Relaxed point defects in Li2LaCoH8 (P-3m1)

Each is one defect in a periodic cell, named by the atoms that it adds and removes. Nearby atoms may have rearranged, and its site needn't be the most stable one. Unless it was free, the lattice is the bulk crystal's, which may come from another functional.

Mg in place of one Li atom (Co9H72La9Li17Mg, charge +1), relaxed in r2SCAN:
108
Lattice="6.607 -3.8146 -6.1387 0 7.6292 -6.1387 6.607 3.8146 6.1387" pbc="T T T"
H 6.61 2.608 -10.091
H 5.524 4.425 -10.116
H 7.688 4.431 -10.115
Co 6.607 3.844 -9.216
Li 6.608 1.263 -8.565
Li 4.341 5.048 -8.518
Li 8.875 5.048 -8.518
H 5.553 3.214 -8.33
H 7.663 3.219 -8.33
H 6.603 5.045 -8.287
H 6.608 1.262 -6.519
H 4.404 5.086 -6.521
H 8.813 5.085 -6.521
La 6.608 3.806 -6.117
La 4.398 7.636 -6.12
La 8.815 7.632 -6.117
H 4.401 2.539 -5.757
H 8.815 2.54 -5.756
H 2.196 6.357 -5.756
H 6.607 6.357 -5.77
H 11.018 6.356 -5.756
H 6.607 -1.271 -5.675
H 4.391 -1.244 -3.977
H 8.815 -1.243 -3.977
H 3.359 0.606 -3.954
H 5.476 0.631 -3.978
H 7.74 0.637 -3.976
H 9.856 0.602 -3.953
H 2.202 2.585 -3.965
H 6.607 2.581 -3.963
H 11.013 2.585 -3.965
H 1.138 4.429 -3.966
H 3.264 4.428 -3.974
H 5.543 4.431 -3.967
H 7.672 4.43 -3.967
H 9.951 4.429 -3.974
H 12.077 4.429 -3.965
H 4.406 6.4 -3.968
H 8.811 6.4 -3.967
H 3.337 8.246 -3.964
H 5.469 8.245 -3.968
H 7.744 8.243 -3.968
H 9.876 8.248 -3.964
Mg 6.607 -1.271 -3.729
Li 4.402 2.56 -3.719
Li 8.813 2.561 -3.72
Li 2.215 6.348 -3.719
Li 11 6.348 -3.719
Li 6.607 6.359 -3.715
Co 4.427 -0.013 -3.08
Co 8.785 -0.012 -3.079
Co 2.205 3.817 -3.072
Co 6.607 3.815 -3.071
Co 11.01 3.816 -3.072
Co 4.406 7.63 -3.072
Co 8.809 7.63 -3.071
Li 2.196 1.276 -2.426
Li 6.61 1.347 -2.38
Li 11.019 1.275 -2.426
Li 4.416 5.092 -2.437
Li 8.799 5.092 -2.438
Li 6.608 8.888 -2.438
H 3.358 -0.612 -2.191
H 9.853 -0.618 -2.192
H 4.414 1.215 -2.193
H 8.803 1.214 -2.191
H 1.143 3.204 -2.168
H 3.276 3.2 -2.184
H 5.542 3.208 -2.171
H 7.673 3.206 -2.171
H 9.938 3.199 -2.185
H 12.072 3.203 -2.168
H 6.608 5.045 -2.178
H 2.207 5.054 -2.185
H 11.009 5.053 -2.184
H 3.347 7.01 -2.172
H 5.47 7.015 -2.179
H 7.746 7.013 -2.178
H 9.869 7.012 -2.172
H 4.413 8.857 -2.172
H 8.802 8.857 -2.172
H 5.468 -0.614 -2.149
H 7.742 -0.61 -2.148
H 2.194 1.279 -0.381
H 6.608 1.274 -0.382
H 11.021 1.276 -0.382
H 4.401 5.083 -0.39
H 8.814 5.083 -0.391
H 6.609 8.906 -0.391
La 2.249 3.843 -0.034
La 6.607 3.827 0.001
La 10.967 3.841 -0.037
La 4.416 7.621 0.002
La 8.808 7.622 0.002
La 6.609 11.391 -0.033
H 4.403 2.55 0.384
H 8.812 2.549 0.384
H 6.609 6.359 0.383
H 6.607 2.588 2.166
H 5.543 4.431 2.174
H 7.671 4.431 2.174
Li 4.421 2.539 2.42
Li 8.795 2.539 2.42
Li 6.607 6.359 2.427
Co 6.607 3.812 3.067
H 5.537 3.192 3.955
H 7.677 3.192 3.955
H 6.608 5.039 3.971
